Relaxed structures from a DFT study of the aqueous cleavage of the Si-O bond of Si(OH)2-O in the ring Si(OH)2O(SiH2O)2 (a cluster model of strained SiO2) by water (helped by H3PO4); 3 further explicit waters

They can include metastable forms and fragments. Learned potentials proposed many of the starting structures.

The reactants' complex (17 H, 13 O, 1 P and 3 Si atoms, singlet), relaxed in B3LYP-D4 in a continuum of water:
34
pbc="F F F"
O 1.073 1.015 -1.673
Si 2.065 0.562 -0.479
O 3.334 1.578 -0.564
O 2.57 -0.989 -0.627
Si 2.387 -2.356 0.28
O 1.592 -1.902 1.654
Si 0.967 -0.467 2.163
O 1.312 0.657 0.987
O -2.227 2.243 0.615
O -1.887 -1.4 -2.61
P -1.903 -0.761 -1.159
O -0.697 -1.474 -0.368
O -1.468 0.695 -1.239
O -3.219 -1.046 -0.513
O 0 3.099 1.585
O 0.437 -0.847 -3.758
O -3.419 0.326 1.844
H 0.082 0.948 -1.509
H 4.125 1.389 -0.037
H 1.594 -3.354 -0.458
H 3.719 -2.876 0.64
H -0.488 -0.557 2.363
H 1.655 -0.057 3.402
H -1.385 2.596 1.074
H -2.692 1.563 1.227
H -1.02 -1.238 -3.098
H -0.854 -2.416 -0.19
H -1.907 1.66 -0.179
H 0.586 2.329 1.428
H 0.037 3.262 2.541
H 1.043 -1.605 -3.753
H 0.824 -0.209 -3.121
H -3.403 -0.265 1.046
H -2.832 -0.103 2.487

The products' complex (17 H, 13 O, 1 P and 3 Si atoms, singlet), relaxed in B3LYP-D4 in a continuum of water:
34
pbc="F F F"
O -1.852 1.288 -0.147
Si -2.429 -0.18 -0.578
O -2.716 -1.141 0.704
O -1.395 -0.897 -1.614
Si -0.327 -2.063 -2.016
O 0.203 -2.828 -0.675
Si 1.185 -3.379 0.504
O 1.32 -2.274 1.726
O -0.008 2.367 -1.899
O 1.574 0.668 -0.648
P 1.636 1.076 0.871
O 2.478 2.386 1.005
O 2.559 0.012 1.541
O 0.269 1.184 1.478
O -3.829 0.15 -1.35
O -0.813 -1.008 2.628
O 1.516 4.23 -0.521
H -1.092 1.297 0.497
H -2.062 -1.16 1.448
H 0.807 -1.44 -2.726
H -1.015 -3.055 -2.868
H 0.596 -4.631 1.022
H 2.555 -3.569 -0.009
H 0.952 4.866 -0.054
H -0.188 2.314 -2.851
H 0.991 1.259 -1.22
H -0.84 2.109 -1.439
H 2.144 -0.907 1.626
H 0.488 -1.93 2.162
H -4.243 -0.533 -1.897
H -0.43 -0.13 2.373
H -1.057 -0.948 3.564
H 2.118 3.169 0.448
H 0.905 3.7 -1.085

An intermediate (17 H, 13 O, 1 P and 3 Si atoms, singlet), relaxed in B3LYP-D4 in a continuum of water:
34
pbc="F F F"
O 1.067 -1.274 1.182
Si -0.541 -0.919 0.836
O 0.05 0.858 0.744
O -1.008 -2.585 0.909
Si -2.064 -3.527 1.703
O -2.913 -2.561 2.751
Si -2.77 -0.935 2.99
O -1.591 -0.379 2.003
O -1.635 2.678 -0.093
O 2.505 -0.052 -2.412
P 3.051 0.566 -1.146
O 2.214 1.662 -0.534
O 4.504 1.171 -1.407
O 3.33 -0.556 -0.052
O 0.068 0.438 -2.771
O 0.326 2.911 -2.005
O -1.033 -0.758 -0.769
H 1.193 -2.222 1.341
H -0.645 1.546 0.504
H -3.021 -4.156 0.766
H -1.36 -4.564 2.489
H -4.049 -0.278 2.652
H -2.396 -0.681 4.396
H -1.037 2.975 -0.818
H -1.728 3.443 0.496
H -0.398 -0.005 -1.979
H 0.89 1.117 0.257
H 5.076 0.631 -1.978
H 0.045 1.435 -2.595
H 1.084 0.191 -2.671
H 1.126 2.628 -1.489
H 0.612 3.606 -2.617
H 2.499 -0.839 0.429
H -1.449 -1.565 -1.111

An intermediate (17 H, 13 O, 1 P and 3 Si atoms, singlet), relaxed in B3LYP-D4 in a continuum of water:
34
pbc="F F F"
O -0.163 1.84 0.14
Si 0.888 0.631 -0.648
O 0.929 -0.23 0.815
O 1.781 -0.696 -1.425
Si 2.896 -0.775 -2.611
O 3.816 0.601 -2.535
Si 3.538 1.942 -1.612
O 2.068 1.774 -0.92
O -1.614 -1.863 -1.514
O -2.41 1.105 0.928
P -2.508 -0.308 1.58
O -3.586 -0.235 2.708
O -1.145 -0.584 2.317
O -2.894 -1.389 0.619
O 0.548 -3.152 -1.034
O -3.302 1.604 4.516
O -0.357 0.394 -1.782
H 0.28 2.378 0.812
H 1.476 -1.029 0.784
H 2.27 -0.836 -3.951
H 3.766 -1.95 -2.395
H 4.58 2.043 -0.57
H 3.541 3.136 -2.482
H -2.146 -1.697 -0.641
H -1.153 -0.977 -1.713
H -1.452 1.438 0.613
H -3.456 0.492 3.407
H -2.447 1.525 4.97
H -0.836 -2.493 -1.29
H 1.095 -2.333 -1.105
H -3.289 2.49 4.117
H 0.648 -3.453 -0.117
H -1.054 1.068 -1.735
H -0.308 -0.457 1.752
